Relaxed structures from a DFT study of these cases:
- a 2-atom Cu cluster on bare θ-TaN(0001), ending in Ta
- a single Cu adatom on bare θ-TaN(0001), ending in Ta
- a 3-atom Cu cluster on bare θ-TaN(0001), ending in Ta
- a 4-atom Cu cluster on bare θ-TaN(0001), ending in Ta
- a 5-atom Cu cluster on bare θ-TaN(0001), ending in Ta
- a 6-atom Cu cluster on bare θ-TaN(0001), ending in Ta

They can include metastable forms and reference structures, such as a clean host or a free molecule. Learned potentials proposed many of the starting structures, and made any amorphous part.

A slab (Cu6N36Ta48, net moment 4 μB), relaxed in r2SCAN+rVV10 with the first 36 atoms held:
90
Lattice="10.1499 0 0 -5.0749 8.79 0 0 0 27.1" pbc="T T F"
Ta 0 0 2
Ta 5.075 0 2
Ta 2.537 1.465 2
Ta 7.612 1.465 2
Ta 0 2.93 2
Ta 5.075 2.93 2
Ta -2.538 4.395 2
Ta 2.537 4.395 2
Ta 0 5.86 2
Ta 5.075 5.86 2
Ta -2.538 7.325 2
Ta 2.537 7.325 2
N 3.383 0 3.44
N 8.458 0 3.44
N 0.846 1.465 3.44
N 5.921 1.465 3.44
N -1.692 2.93 3.44
N 3.383 2.93 3.44
N 0.846 4.395 3.44
N 5.921 4.395 3.44
N -1.692 5.86 3.44
N 3.383 5.86 3.44
N -4.229 7.325 3.44
N 0.846 7.325 3.44
Ta 0 0 4.88
Ta 5.075 0 4.88
Ta 2.537 1.465 4.88
Ta 7.612 1.465 4.88
Ta 0 2.93 4.88
Ta 5.075 2.93 4.88
Ta -2.538 4.395 4.88
Ta 2.537 4.395 4.88
Ta 0 5.86 4.88
Ta 5.075 5.86 4.88
Ta -2.538 7.325 4.88
Ta 2.537 7.325 4.88
N 3.383 0.001 6.324
N 8.459 0.001 6.324
N 0.845 1.464 6.324
N 5.92 1.466 6.324
N 3.384 2.929 6.324
N 8.458 2.929 6.324
N 0.844 4.393 6.321
N 5.922 4.395 6.324
N -1.693 5.86 6.324
N 3.386 5.86 6.321
N -4.228 7.324 6.324
N 0.844 7.327 6.321
Ta 5.073 0.003 7.771
Ta 2.536 1.466 7.769
Ta 7.611 1.464 7.769
Ta -0.002 2.927 7.771
Ta 5.074 2.932 7.769
Ta -2.536 4.394 7.769
Ta 2.538 4.394 7.761
Ta -0.001 5.86 7.761
Ta 5.078 5.86 7.771
Ta -2.536 7.326 7.769
Ta 2.538 7.326 7.761
Ta 5.074 8.788 7.769
N 3.382 0.007 9.188
N 8.461 0.006 9.185
N 0.84 1.461 9.188
N 5.915 1.469 9.187
N 3.387 2.924 9.186
N 8.457 2.923 9.188
N 0.838 4.382 9.174
N 5.927 4.398 9.188
N -1.699 5.86 9.186
N 3.398 5.86 9.174
N -4.223 7.322 9.187
N 0.838 7.338 9.174
Ta 2.54 4.391 10.623
Ta -0.005 5.86 10.623
Ta 2.54 7.329 10.623
Ta 0.021 0 10.658
Ta 5.056 0.033 10.674
Ta 2.527 1.447 10.658
Ta 7.601 1.483 10.658
Ta -0.019 2.897 10.674
Ta 5.096 2.93 10.658
Ta 7.602 4.377 10.658
Ta 5.113 5.86 10.674
Ta -2.548 7.343 10.658
Cu 3.26 3.144 12.605
Cu -1.444 5.86 12.605
Cu 3.26 8.576 12.604
Cu 0.946 4.569 12.652
Cu 3.182 5.86 12.652
Cu 0.946 7.15 12.652

A slab (Cu6N36Ta48), relaxed in RPBE with the first 36 atoms held:
90
Lattice="10.1499 0 0 -5.0749 8.79 0 0 0 27.1" pbc="T T F"
Ta 0 0 2
Ta 5.075 0 2
Ta 2.537 1.465 2
Ta 7.612 1.465 2
Ta 0 2.93 2
Ta 5.075 2.93 2
Ta -2.538 4.395 2
Ta 2.537 4.395 2
Ta 0 5.86 2
Ta 5.075 5.86 2
Ta -2.538 7.325 2
Ta 2.537 7.325 2
N 3.383 0 3.44
N 8.458 0 3.44
N 0.846 1.465 3.44
N 5.921 1.465 3.44
N -1.692 2.93 3.44
N 3.383 2.93 3.44
N 0.846 4.395 3.44
N 5.921 4.395 3.44
N -1.692 5.86 3.44
N 3.383 5.86 3.44
N -4.229 7.325 3.44
N 0.846 7.325 3.44
Ta 0 0 4.88
Ta 5.075 0 4.88
Ta 2.537 1.465 4.88
Ta 7.612 1.465 4.88
Ta 0 2.93 4.88
Ta 5.075 2.93 4.88
Ta -2.538 4.395 4.88
Ta 2.537 4.395 4.88
Ta 0 5.86 4.88
Ta 5.075 5.86 4.88
Ta -2.538 7.325 4.88
Ta 2.537 7.325 4.88
N 3.383 0.001 6.346
N 8.458 0 6.347
N 0.845 1.465 6.346
N 5.92 1.465 6.346
N -1.692 2.929 6.346
N 3.383 2.93 6.347
N 0.845 4.394 6.345
N 5.921 4.396 6.346
N -1.692 5.86 6.347
N 3.385 5.86 6.345
N -4.229 7.324 6.346
N 0.845 7.326 6.345
Ta 5.074 0.002 7.814
Ta 2.536 1.467 7.811
Ta 7.611 1.463 7.811
Ta -0.001 2.928 7.814
Ta 5.074 2.932 7.811
Ta -2.536 4.395 7.811
Ta 2.537 4.395 7.81
Ta -0.001 5.86 7.81
Ta 5.077 5.86 7.814
Ta -2.536 7.325 7.811
Ta 2.537 7.325 7.81
Ta 5.074 8.788 7.811
N 0.839 4.384 9.246
N 3.396 5.86 9.246
N 0.839 7.336 9.246
N 3.383 0.006 9.251
N 8.46 0.004 9.252
N 0.84 1.462 9.251
N 5.915 1.468 9.251
N 3.385 2.926 9.252
N 8.458 2.924 9.251
N 5.926 4.398 9.251
N -1.696 5.86 9.252
N -4.224 7.322 9.251
Ta 0.02 0.001 10.738
Ta 2.528 1.447 10.738
Ta 7.603 1.483 10.738
Ta 5.095 2.929 10.738
Ta 2.541 4.388 10.729
Ta 7.601 4.378 10.738
Ta -0.008 5.86 10.729
Ta -2.549 7.342 10.738
Ta 2.541 7.332 10.729
Ta 5.056 0.032 10.757
Ta -0.019 2.898 10.757
Ta 5.111 5.86 10.757
Cu 3.283 3.103 12.767
Cu 0.925 4.533 12.823
Cu -1.492 5.86 12.767
Cu 3.224 5.86 12.823
Cu 0.925 7.187 12.823
Cu 3.283 8.617 12.767

A slab (Cu6N36Ta48, net moment 4 μB), relaxed in r2SCAN+rVV10 with the first 36 atoms held:
90
Lattice="10.1499 0 0 -5.0749 8.79 0 0 0 27.1" pbc="T T F"
Ta 0 0 2
Ta 5.075 0 2
Ta 2.537 1.465 2
Ta 7.612 1.465 2
Ta 0 2.93 2
Ta 5.075 2.93 2
Ta -2.538 4.395 2
Ta 2.537 4.395 2
Ta 0 5.86 2
Ta 5.075 5.86 2
Ta -2.538 7.325 2
Ta 2.537 7.325 2
N 3.383 0 3.44
N 8.458 0 3.44
N 0.846 1.465 3.44
N 5.921 1.465 3.44
N -1.692 2.93 3.44
N 3.383 2.93 3.44
N 0.846 4.395 3.44
N 5.921 4.395 3.44
N -1.692 5.86 3.44
N 3.383 5.86 3.44
N -4.229 7.325 3.44
N 0.846 7.325 3.44
Ta 0 0 4.88
Ta 5.075 0 4.88
Ta 2.537 1.465 4.88
Ta 7.612 1.465 4.88
Ta 0 2.93 4.88
Ta 5.075 2.93 4.88
Ta -2.538 4.395 4.88
Ta 2.537 4.395 4.88
Ta 0 5.86 4.88
Ta 5.075 5.86 4.88
Ta -2.538 7.325 4.88
Ta 2.537 7.325 4.88
N 3.382 0.001 6.319
N 8.459 0.001 6.324
N 0.845 1.465 6.322
N 5.922 1.467 6.323
N 3.383 2.931 6.322
N 8.457 2.929 6.324
N 0.846 4.394 6.32
N 5.92 4.395 6.324
N -1.693 5.857 6.32
N 3.384 5.861 6.324
N 0.849 7.325 6.32
N 5.918 7.324 6.323
Ta 0 0.001 7.771
Ta 5.077 0.001 7.759
Ta 2.536 1.467 7.768
Ta 7.613 1.465 7.773
Ta -0.001 2.93 7.767
Ta 5.074 2.93 7.771
Ta 2.538 4.396 7.767
Ta 7.609 4.393 7.773
Ta 0 5.859 7.761
Ta 5.074 5.86 7.773
Ta -2.54 7.323 7.759
Ta 2.541 7.326 7.773
N 3.378 0.008 9.168
N 8.466 0.005 9.19
N 0.845 1.474 9.184
N 5.926 1.474 9.181
N -1.69 2.93 9.188
N 3.375 2.935 9.184
N 0.85 4.388 9.169
N 5.912 4.39 9.19
N -1.692 5.843 9.181
N 3.382 5.858 9.188
N 0.86 7.317 9.181
N 5.911 7.324 9.181
Ta 5.08 0.005 10.608
Ta 0.02 5.826 10.62
Ta -2.545 7.322 10.609
Ta -0.006 0.018 10.662
Ta 2.527 1.482 10.659
Ta 7.628 1.475 10.671
Ta -0.003 2.935 10.651
Ta 5.062 2.944 10.662
Ta 2.535 4.4 10.652
Ta 7.603 4.378 10.67
Ta 5.058 5.851 10.671
Ta 2.556 7.325 10.67
Cu 5.771 1.253 12.632
Cu -3.97 7.349 12.633
Cu -1.627 8.678 12.639
Cu -1.652 6.073 12.651
Cu 0.639 7.397 12.652
Cu -0.917 7.442 14.484

A slab (Cu6N36Ta48), relaxed in RPBE with the first 36 atoms held:
90
Lattice="10.1499 0 0 -5.0749 8.79 0 0 0 27.1" pbc="T T F"
Ta 0 0 2
Ta 5.075 0 2
Ta 2.537 1.465 2
Ta 7.612 1.465 2
Ta 0 2.93 2
Ta 5.075 2.93 2
Ta -2.538 4.395 2
Ta 2.537 4.395 2
Ta 0 5.86 2
Ta 5.075 5.86 2
Ta -2.538 7.325 2
Ta 2.537 7.325 2
N 3.383 0 3.44
N 8.458 0 3.44
N 0.846 1.465 3.44
N 5.921 1.465 3.44
N -1.692 2.93 3.44
N 3.383 2.93 3.44
N 0.846 4.395 3.44
N 5.921 4.395 3.44
N -1.692 5.86 3.44
N 3.383 5.86 3.44
N -4.229 7.325 3.44
N 0.846 7.325 3.44
Ta 0 0 4.88
Ta 5.075 0 4.88
Ta 2.537 1.465 4.88
Ta 7.612 1.465 4.88
Ta 0 2.93 4.88
Ta 5.075 2.93 4.88
Ta -2.538 4.395 4.88
Ta 2.537 4.395 4.88
Ta 0 5.86 4.88
Ta 5.075 5.86 4.88
Ta -2.538 7.325 4.88
Ta 2.537 7.325 4.88
N 3.383 0.001 6.343
N 8.459 0 6.346
N 0.846 1.465 6.345
N 5.922 1.466 6.345
N 3.383 2.93 6.345
N 8.457 2.93 6.346
N 0.846 4.395 6.343
N 5.92 4.395 6.346
N -1.693 5.858 6.344
N 3.384 5.861 6.346
N 0.848 7.325 6.344
N 5.919 7.325 6.345
Ta 0.001 0 7.813
Ta 5.077 0.001 7.808
Ta 2.537 1.466 7.812
Ta 7.612 1.465 7.815
Ta -0.001 2.93 7.809
Ta 5.074 2.929 7.813
Ta 2.537 4.396 7.809
Ta 7.61 4.394 7.816
Ta 0 5.86 7.807
Ta 5.074 5.86 7.815
Ta -2.539 7.324 7.808
Ta 2.539 7.326 7.816
N 3.379 0.006 9.244
N 0.846 1.473 9.25
N 5.925 1.472 9.25
N 3.376 2.934 9.25
N 0.849 4.388 9.238
N 5.913 7.325 9.25
N 8.466 0.005 9.254
N -1.689 2.93 9.254
N 5.913 4.391 9.254
N -1.693 5.846 9.252
N 3.382 5.858 9.254
N 0.858 7.319 9.252
Ta -0.008 0.017 10.743
Ta 5.083 0.006 10.713
Ta 2.527 1.482 10.745
Ta 7.631 1.475 10.75
Ta -0.001 2.933 10.734
Ta 5.064 2.946 10.743
Ta 2.535 4.397 10.734
Ta 0.017 5.83 10.708
Ta 5.057 5.849 10.75
Ta -2.547 7.321 10.714
Ta 7.602 4.377 10.753
Ta 2.558 7.325 10.753
Cu 5.803 1.302 12.792
Cu -1.653 6.031 12.821
Cu -4.029 7.345 12.792
Cu 0.677 7.377 12.821
Cu -1.636 8.694 12.816
Cu -0.907 7.429 14.742
